Relaxed structures: amorphous Al66Mg22Zr12 oxide

A learned potential made each cell by melting and quenching, and DFT then relaxed it at 0 K.

A cell of the glass, with its volume free (Al26Mg9O58Zr5), relaxed in r2SCAN+rVV10:
98
Lattice="10.3251 0 0 0 10.3251 0 0 0 10.3251" pbc="T T T"
O 2.78 4.703 0.199
Zr 4.719 5.122 0.3
Al 4.529 8.736 0.341
O 6.814 6.392 0.407
Zr 8.218 4.542 0.47
Zr 5.995 1.972 0.615
Mg 0.99 4.775 0.77
Mg 8.226 9.712 0.947
O 6.266 3.98 1.131
O 9.975 0.224 1.213
O 9.87 3.544 1.195
O 2.401 9.988 1.538
Al 2.715 1.387 1.572
O 0.498 7.776 1.6
O 6.976 0.693 1.806
O 4.338 1.962 1.999
Al 7.409 6.954 2.015
O 5.218 8.51 1.994
Al 0.828 9.427 2.044
O 8.764 5.831 2.112
Zr 9.955 1.912 2.255
O 7.976 8.498 2.618
O 1.551 2.121 2.733
O 1.229 5.365 2.659
Al 10.268 6.549 2.716
O 3.906 4.544 2.944
O 6.276 6.236 3.205
Mg 6.304 9.782 3.261
Al 4.672 2.985 3.44
Al 5.008 7.458 3.388
Al 2.71 5.665 3.551
O 0.15 9.697 3.658
O 8.807 2.469 3.804
O 6.342 3.365 3.912
O 3.367 7.238 3.856
Al 8.93 8.811 4.22
O 5.544 1.027 4.263
Al 7.19 1.736 4.336
Mg 1.925 3.249 4.295
O 9.973 7.13 4.329
Al 6.592 5 4.505
O 7.854 10.268 4.53
O 5.362 8.437 4.811
O 3.685 2.675 4.92
O 3.078 10.054 5.039
O 2.203 5.107 5.168
O 8.267 4.82 5.285
O 7.837 7.684 5.335
Mg 1.163 9.684 5.342
Al 4.192 1.008 5.398
O 0.62 2.727 5.525
Al 9.18 3.126 5.508
Al 3.592 8.402 5.493
Al 9.013 6.423 5.653
O 5.497 5.489 5.781
O 7.86 1.901 6.027
O 1.931 7.965 5.97
O 9.703 9.521 6.26
Al 8.105 0.081 6.377
Mg 3.794 4.508 6.383
Al 1.584 6.33 6.379
Al 6.352 7.981 6.35
O 10.216 5.984 6.918
O 6.669 9.607 7.016
O 4.512 0.816 7.111
O 4.521 8.113 7.179
Al 1.055 2.609 7.282
O 9.496 3.293 7.303
O 6.066 3.254 7.411
Mg 6.509 5.159 7.502
O 3.104 3.018 7.624
O 2.759 5.92 7.578
O 1.177 0.911 7.663
O 7.136 6.991 7.685
Al 10.227 10.029 7.915
O 8.717 0.608 8.104
Al 4.759 2.29 8.083
Zr 7.777 2.43 8.218
Al 9.914 4.811 8.317
Al 5.344 9.939 8.273
Al 3.936 6.889 8.393
O 1.023 3.771 8.687
O 8.074 4.587 8.738
O 5.067 5.544 8.731
O 6.077 1.205 9.002
O 0.812 9.033 8.994
Al 7.197 7.559 9.344
Mg 2.095 0.137 9.4
Al 2.651 3.339 9.388
O 5.981 8.778 9.578
O 3.96 10.022 9.569
O 4.512 3.086 9.726
O 10.02 5.7 9.89
Mg 0.019 7.64 10.014
O 8.572 8.313 10.019
O 3.822 7.197 10.171
O 2.169 1.906 10.317
O 7.91 2.508 10.27

A cell of the glass, with its volume free (Al28Mg9O61Zr5), relaxed in r2SCAN+rVV10:
103
Lattice="10.5664 0 0 0 10.5664 0 0 0 10.5664" pbc="T T T"
Al 0.268 0.479 0.275
Al 5.228 9.461 0.289
Al 5.857 1.957 0.476
O 7.524 2.449 0.467
O 1.954 7.923 0.503
Al 8.532 9.699 0.536
O 3.161 5.307 0.599
Mg 10.519 7.464 1.009
O 5.112 7.662 1
O 6.856 9.32 0.971
Al 2.73 0.777 1.195
O 3.182 2.511 1.225
O 9.258 5.123 1.268
Al 7.045 7.552 1.286
Al 10.529 3.884 1.417
O 3.983 10.124 1.543
O 9.09 0.467 1.554
Zr 3.356 7.038 1.551
O 8.825 8.193 1.81
O 1.087 0.79 1.871
Al 7.914 1.912 2.15
O 6.051 1.435 2.181
O 9.706 2.664 2.383
O 1.223 4.374 2.613
O 6.991 6.345 2.579
Al 8.201 5.09 2.683
Al 4.916 0.308 2.93
O 0.382 7.085 2.916
Al 10.232 0.839 3.061
O 7.392 3.563 3.055
Zr 2.813 3.14 3.306
O 4.456 4.099 3.298
Al 9.677 8.28 3.396
O 3.585 1.307 3.577
O 3.67 7.003 3.558
Al 0.498 5.562 3.764
O 10.342 9.83 3.814
O 5.548 9.653 3.903
O 8.427 1.386 3.954
O 9.465 4.847 3.988
Mg 5.62 6.513 3.96
Al 5.95 3.571 4.096
Al 9.345 3.016 4.234
O 0.352 2.048 4.489
Al 2.715 6.963 5.044
O 9.177 7.83 5.012
O 5.827 2.131 5.069
O 6.197 4.981 5.085
O 1.612 5.562 5.092
O 6.463 7.496 5.441
O 2.641 3.036 5.535
O 1.648 8.273 5.531
Al 5.712 9.069 5.491
Mg 4.074 1.507 5.696
Mg 10.413 9.256 5.718
O 2.335 0.435 5.835
Zr 7.549 1.324 5.93
Al 1.322 1.855 5.946
O 8.784 3.078 5.952
O 3.818 6.109 6.177
Al 8.044 7.229 6.186
O 4.188 8.682 6.244
Al 2.648 9.411 6.333
O 6.328 10.349 6.496
O 9.07 0.122 6.569
Al 5.458 5.424 6.59
Zr 2.568 4.617 6.967
O 8.44 5.775 7.001
Al 9.296 4.319 7.101
O 4.681 3.95 7.176
O 0.529 4.206 7.346
O 1.24 1.795 7.734
O 7.799 8.257 7.664
O 10.416 8.862 7.714
O 4.099 1.326 7.814
O 6.789 1.971 7.949
Mg 4.098 7.597 7.945
O 5.7 6.384 8.012
Al 8.862 9.639 7.979
O 2.516 9.521 8.108
Al 5.183 2.69 8.259
Mg 5.981 0.016 8.414
Al 2.527 0.732 8.435
O 2.339 6.696 8.355
O 9.109 3.743 8.771
Al 6.689 7.529 8.845
Al 0.304 2.983 8.888
O 2.688 3.918 8.902
Zr 1.103 8.208 9.079
O 5.373 8.742 9.147
Mg 8.282 1.957 9.343
O 8.064 10.338 9.378
O 10.149 1.57 9.71
Mg 1.633 5.461 9.768
O 10.564 6.599 9.792
Mg 8.908 5.476 9.866
O 5.064 3.186 9.986
O 2.051 0.553 10.135
O 5.318 0.559 10.17
O 7.532 6.902 10.242
O 0.727 3.83 10.439
Al 3.454 3.709 10.494
O 10.31 9.348 10.515

A cell of the glass, with its volume free (Al28Mg9O61Zr5), relaxed in r2SCAN+rVV10:
103
Lattice="10.3995 0 0 0 10.3995 0 0 0 10.3995" pbc="T T T"
Al 7.526 5.113 0.1
O 6.383 1.702 0.243
Al 0.812 6.318 0.311
Al 2.76 2.373 0.618
Mg 4.048 5.219 0.704
O 2.56 9.242 0.761
O 6.018 4.721 0.885
O 10.033 7.516 0.882
O 6.374 7.616 1.025
Al 9.622 9.247 0.995
O 7.91 9.655 0.97
O 0.306 0.089 1.391
O 8.596 5.461 1.427
O 1.929 5.558 1.409
O 9.971 2.978 1.466
O 3.858 3.387 1.497
Zr 4.405 8.575 1.499
Mg 5.942 2.862 1.739
O 2.094 1.573 2.001
Al 1.957 10.133 2.207
Al 0.215 1.565 2.347
Al 7.348 8.544 2.331
Al 8.91 4.062 2.407
O 4.123 6.75 2.41
Mg 6.056 5.901 2.465
Al 2.46 6.368 2.849
O 5.917 9.344 2.944
O 7.426 3.303 2.989
Mg 9.659 6.842 2.957
O 3.472 9.683 3.039
O 9.061 8.945 3.068
O 1.29 7.61 3.248
O 4.979 1.853 3.349
Al 3.845 3.199 3.29
O 7.403 7.021 3.401
O 9.226 1.489 3.549
O 4.913 4.587 3.623
O 1.041 0.346 3.747
O 9.69 4.841 3.729
Zr 4.879 0.103 4.296
Al 7.832 2.305 4.362
O 2.458 3.113 4.357
O 2.619 5.829 4.576
Zr 9.587 10.23 4.708
Al 1.908 1.533 4.85
Al 4.37 5.516 4.978
Al 1.53 7.428 5.016
O 7.036 0.897 5.111
Al 7.061 7.184 5.099
O 10.287 6.615 5.288
Al 9.286 5.022 5.428
O 5.339 6.919 5.365
O 3.235 0.612 5.483
O 8.552 3.24 5.703
O 0.44 1.612 5.78
O 2.914 8.161 5.782
O 8.057 8.533 5.77
O 0.478 8.935 5.769
Mg 2.144 4.346 6.014
O 7.794 5.858 6.02
O 5.481 9.382 6.046
Al 9.58 7.814 6.341
O 4.45 4.419 6.366
Al 4.418 8.101 6.644
Mg 2.174 9.779 6.64
Al 9.935 2.768 6.697
O 0.1 4.474 6.74
O 9.049 0.149 6.803
Zr 6.998 10.305 7.009
O 2.42 2.79 7.275
O 2.247 5.862 7.313
Mg 6.46 5.441 7.465
O 5.435 1.056 7.931
Zr 4.353 3.179 7.937
O 4.973 6.933 7.9
O 9.81 7.115 7.879
Al 0.639 5.835 8.039
O 3.501 9.231 8.075
O 1.198 0.22 8.245
O 6.352 3.596 8.194
Al 9.732 0.392 8.442
O 10.112 2.255 8.411
Al 1.662 1.902 8.567
Al 3.342 6.345 8.712
O 6.939 8.904 8.767
O 7.937 0.893 8.878
Al 4.304 0.114 8.955
O 3.774 4.618 9.206
O 7.241 6.299 9.218
Al 7.163 2.482 9.276
Mg 8.66 7.774 9.275
O 1.711 7.042 9.361
O 3.365 1.55 9.486
Mg 1.621 9.022 9.453
O 9.823 9.393 9.546
O 0.115 5.094 9.598
Al 5.884 7.516 9.552
O 8.33 3.628 9.889
O 1.39 2.825 10.056
Al 10.11 3.421 10.076
O 4.239 7.065 10.196
Al 6.874 10.396 10.17
O 5.171 9.788 10.31

A cell of the glass, with its volume free (Al26Mg9O58Zr5), relaxed in r2SCAN+rVV10:
98
Lattice="10.3329 0 0 0 10.3329 0 0 0 10.3329" pbc="T T T"
O 8.688 4.617 0.148
O 8.269 2.01 0.162
O 0.555 2.647 0.231
Zr 1.172 4.62 0.307
O 4.708 6.8 0.423
O 5.61 2.55 0.811
Al 7.289 3.538 0.85
Mg 5.05 8.76 0.837
Zr 8.512 6.474 1.246
O 2.987 3.803 1.317
O 0.855 0.086 1.363
O 6.72 5.218 1.426
Al 0.592 8.497 1.44
O 0.454 6.532 1.517
O 6.059 0.021 1.7
Mg 9.895 1.596 1.785
O 6.861 7.652 1.794
O 9.218 8.496 1.928
O 3.208 1.292 2.023
Al 4.981 1.423 1.996
Al 5.387 6.513 2.011
O 0.841 4.156 2.48
O 7.603 3.171 2.63
Al 2.204 2.937 2.709
O 4.542 7.959 2.72
O 1.711 8.695 2.83
Al 2.039 0.176 2.864
O 8.553 0.716 3.047
Zr 7.631 9.167 2.985
Al 0.973 5.802 3.081
O 8.495 5.781 3.204
Al 6.993 4.749 3.265
O 5.284 5.291 3.336
O 1.025 1.613 3.37
O 2.677 6.14 3.399
Al 3.085 7.92 3.644
O 5.525 1.783 3.664
Al 7.327 1.825 3.74
O 3.106 3.383 4.166
Al 3.794 4.998 4.202
O 3.3 10.077 4.153
O 0.263 6.324 4.572
O 6.239 9.803 4.587
Al 4.848 0.492 4.668
Mg 9.966 1.524 4.795
O 8.299 8.425 4.81
Al 9.077 5.492 4.919
O 7.319 4.519 4.994
O 9.725 3.734 5.331
O 7.968 1.821 5.366
O 2.885 7.79 5.487
O 5.967 7.09 5.648
Mg 3.14 2.503 5.912
O 3.976 5.454 5.854
Al 6.64 8.664 5.865
O 10.245 10.225 5.916
Al 8.099 3.366 6.14
Mg 1.285 6.715 6.137
Mg 3.042 9.602 6.083
O 4.241 0.927 6.239
Al 9.315 8.749 6.244
O 1.257 2.098 6.427
Al 4.358 7.136 6.404
Mg 6.797 5.674 6.596
O 8.774 5.872 6.637
Al 0.473 3.651 6.724
O 1.616 4.908 6.792
O 4.879 8.887 6.937
Al 0.815 0.586 7.24
O 7.804 8.885 7.227
O 4.14 3.39 7.258
O 0.216 7.963 7.255
O 7.069 3.871 7.466
Al 3.204 4.865 7.559
O 2.313 10.166 7.796
O 9.568 3.322 7.952
O 3.924 6.458 8.04
Al 5.638 3.133 8.074
Zr 4.574 0.062 8.365
O 5.986 1.482 8.546
Mg 8.811 5.208 8.538
O 6.622 6.532 8.497
O 0.064 0.788 8.795
Al 7.32 8.141 8.763
Al 0.14 7.545 8.974
O 0.365 5.821 9.177
O 2.669 4.39 9.274
Al 5.116 6.048 9.288
Al 9.626 2.277 9.377
O 5.268 4.265 9.425
O 3.368 1.746 9.465
O 6.242 9.326 9.49
O 8.767 7.566 9.622
Zr 1.938 0.336 9.96
O 1.051 8.573 10.043
O 3.673 9.629 10.057
Al 3.89 3.318 10.208
Mg 6.76 0.794 10.259

A cell of the glass, with its volume free (Al28Mg9O61Zr5), relaxed in r2SCAN+rVV10:
103
Lattice="10.6354 0 0 0 10.6354 0 0 0 10.6354" pbc="T T T"
O 4.811 2.597 0.165
Al 7.77 6.753 0.299
Al 8.394 3.739 0.374
Al 3.847 3.984 0.421
Al 6.305 8.981 0.507
Al 9.812 9.237 0.519
O 4.441 8.926 0.619
Al 2.318 8.961 0.644
O 9.863 0.343 0.707
O 7.463 2.317 0.777
O 9.958 3.097 0.912
O 2.181 3.464 0.913
O 6.169 7.12 0.912
O 2.584 7.071 1.042
O 8.378 8.284 1.03
O 8.135 5.273 1.182
O 0.553 8.669 1.4
O 4.547 4.796 1.839
Zr 4.339 6.818 1.831
O 4.564 0.674 1.871
Al 10.016 1.575 1.911
Zr 6.559 0.981 1.986
O 6.395 9.585 2.297
O 2.636 9.519 2.382
Al 2.086 3.161 2.659
Al 4.343 9.717 2.735
O 0.781 2.043 2.896
O 8.583 1.273 2.969
Al 8.289 5.412 2.991
Mg 7.637 8.28 3.011
Al 1.159 8.985 3.083
O 9.895 5.847 3.211
Mg 5.417 3.876 3.313
O 4.473 7.967 3.408
O 7.43 3.987 3.479
O 2.018 4.711 3.519
O 3.478 2.693 3.672
O 6.045 1.921 3.83
O 7.174 6.539 3.765
Al 0.789 5.929 3.919
O 0.362 10.265 4.003
O 1.293 7.589 4.149
O 4.311 10.393 4.445
Al 4.459 1.468 4.533
Zr 8.101 2.458 4.545
O 8.35 9.084 4.591
Mg 0.438 1.565 4.788
O 9.86 3.296 4.843
O 4.891 5.092 4.822
Al 9.815 9.831 5.177
Al 6.247 6.198 5.275
Mg 4.119 8.625 5.314
Zr 3.079 4.211 5.393
O 0.948 5.438 5.663
O 9.343 0.829 5.784
O 5.894 7.874 5.801
O 4.252 2.388 6.042
Al 7.294 8.895 5.962
Al 0.001 4.058 6.209
Mg 1.206 7.433 6.256
O 1.343 2.777 6.35
O 7.527 2.649 6.539
O 10.509 8.929 6.454
O 6.935 10.445 6.645
O 2.794 8.48 6.697
O 7.14 5.676 6.763
Al 8.114 1.044 7.078
O 3.16 5.053 7.107
O 8.135 8.128 7.32
O 9.455 4.429 7.453
Al 7.468 4.102 7.627
Al 4.834 2.438 7.714
O 1.404 0.21 7.887
Al 1.771 1.917 7.929
Al 9.798 8.365 7.924
O 5.598 3.99 7.987
O 0.152 6.907 8.039
Al 6.962 7.053 8.141
Al 2.539 9.509 8.096
Al 4.392 5.219 8.308
O 5.237 6.704 8.342
Mg 6.186 10.143 8.441
O 5.99 1.442 8.524
O 3.365 2.112 8.612
O 4.226 9.987 8.62
O 8.578 0.952 8.744
Al 9.857 5.604 8.692
O 0.655 2.405 9.189
O 7.853 3.541 9.335
O 8.256 6.302 9.286
Mg 10.494 0.539 9.369
Mg 4.428 8.123 9.359
O 6.571 8.471 9.407
O 9.979 9.199 9.422
O 2.375 8.299 9.466
Al 7.267 1.746 9.706
O 3.506 5.187 9.83
Mg 1.838 6.433 9.919
O 0.312 5.123 9.982
Zr 4.1 0.751 10.336
Al 0.713 3.505 10.518
O 2.313 0.056 10.623
O 6.44 0.138 10.605

A cell of the glass, with its volume free (Al26Mg9O58Zr5), relaxed in r2SCAN+rVV10:
98
Lattice="10.3856 0 0 0 10.3856 0 0 0 10.3856" pbc="T T T"
O 9.49 6.484 0.027
O 7.233 8.058 0.016
O 2.974 2.245 0.099
Al 9.066 8.191 0.086
O 5.04 10.297 0.12
Al 4.394 3.274 0.369
Mg 8.692 4.681 0.404
O 0.861 8.529 0.431
O 4.113 4.941 0.499
Mg 0.914 6.602 0.527
Zr 6.62 1.374 0.745
O 0.67 0.906 0.811
O 4.675 7.446 0.877
Al 6.374 7.043 1.187
O 8.289 2.072 1.354
O 7.128 5.5 1.357
Mg 4.306 9.221 1.577
O 9.136 9.201 1.591
Al 10 2.03 1.695
O 5.423 2.821 1.756
Al 0.617 9.698 1.844
Mg 2.487 1.472 1.855
O 2.553 9.945 1.863
O 1.454 5.859 2.203
Mg 3.397 5.425 2.314
O 9.255 4.468 2.395
O 6.541 0.17 2.587
O 1.055 2.867 2.633
O 6.942 7.718 2.741
Al 7.808 9.273 2.724
Al 0.503 4.509 2.888
O 10.148 0.705 3.105
O 3.408 3.704 3.199
O 5.157 5.672 3.249
Al 5.287 3.765 3.339
Zr 7.89 5.798 3.251
O 9.689 6.941 3.424
O 4.177 8.616 3.432
O 1.163 8.733 3.426
Al 1.129 6.963 3.687
Al 2.744 9.673 3.703
O 2.948 1.07 3.793
Al 2.271 2.644 4.139
Al 6.249 0.894 4.242
O 6.996 4.249 4.204
O 2.866 6.423 4.235
Al 4.55 7.083 4.168
O 8.292 9.359 4.414
O 5.377 2.402 4.508
O 0.809 4.854 4.59
O 7.864 1.587 4.692
Al 9.447 8.054 4.887
Zr 9.688 0.8 5.037
O 1.02 1.909 5.4
Al 2.32 5.231 5.446
O 5.598 10.119 5.371
Al 7.491 3.126 5.488
O 8.231 6.875 5.466
O 0.683 7.186 5.517
O 2.735 9.439 5.602
O 2.87 3.56 5.735
O 5.268 7.149 5.774
Mg 6.834 8.45 5.75
O 10.204 9.449 5.95
Mg 9.717 5.599 5.974
O 8.95 3.825 6.177
Mg 4.75 2.953 6.297
Al 1.342 8.651 6.287
Al 4.156 10.221 6.357
Al 2.085 2.247 6.757
O 6.598 2.6 6.902
O 2.911 6.031 6.914
O 3.634 1.448 7.003
Al 4.708 6.231 7.164
O 9.292 1.362 7.406
O 5.193 4.592 7.504
O 7.339 9.208 7.491
O 0.273 5.272 7.66
O 1.393 8.137 7.953
O 4.438 9.62 7.961
Zr 9.67 3.379 8.065
Al 1.583 6.35 8.065
Al 8.489 0.008 8.195
O 1.315 2.793 8.18
Al 6.405 3.564 8.337
O 5.019 7.047 8.686
O 1.809 0.374 8.935
O 7.963 4.004 9.019
Zr 6.025 9.083 9.037
Mg 3.769 0.763 9.1
O 9.553 9.312 9.102
Al 0.936 9.299 9.238
O 7.317 0.435 9.448
O 5.518 2.624 9.562
O 2.31 6.317 9.631
Al 1.276 1.933 9.789
Al 4.008 6.425 9.989
O 10.296 3.108 10.265
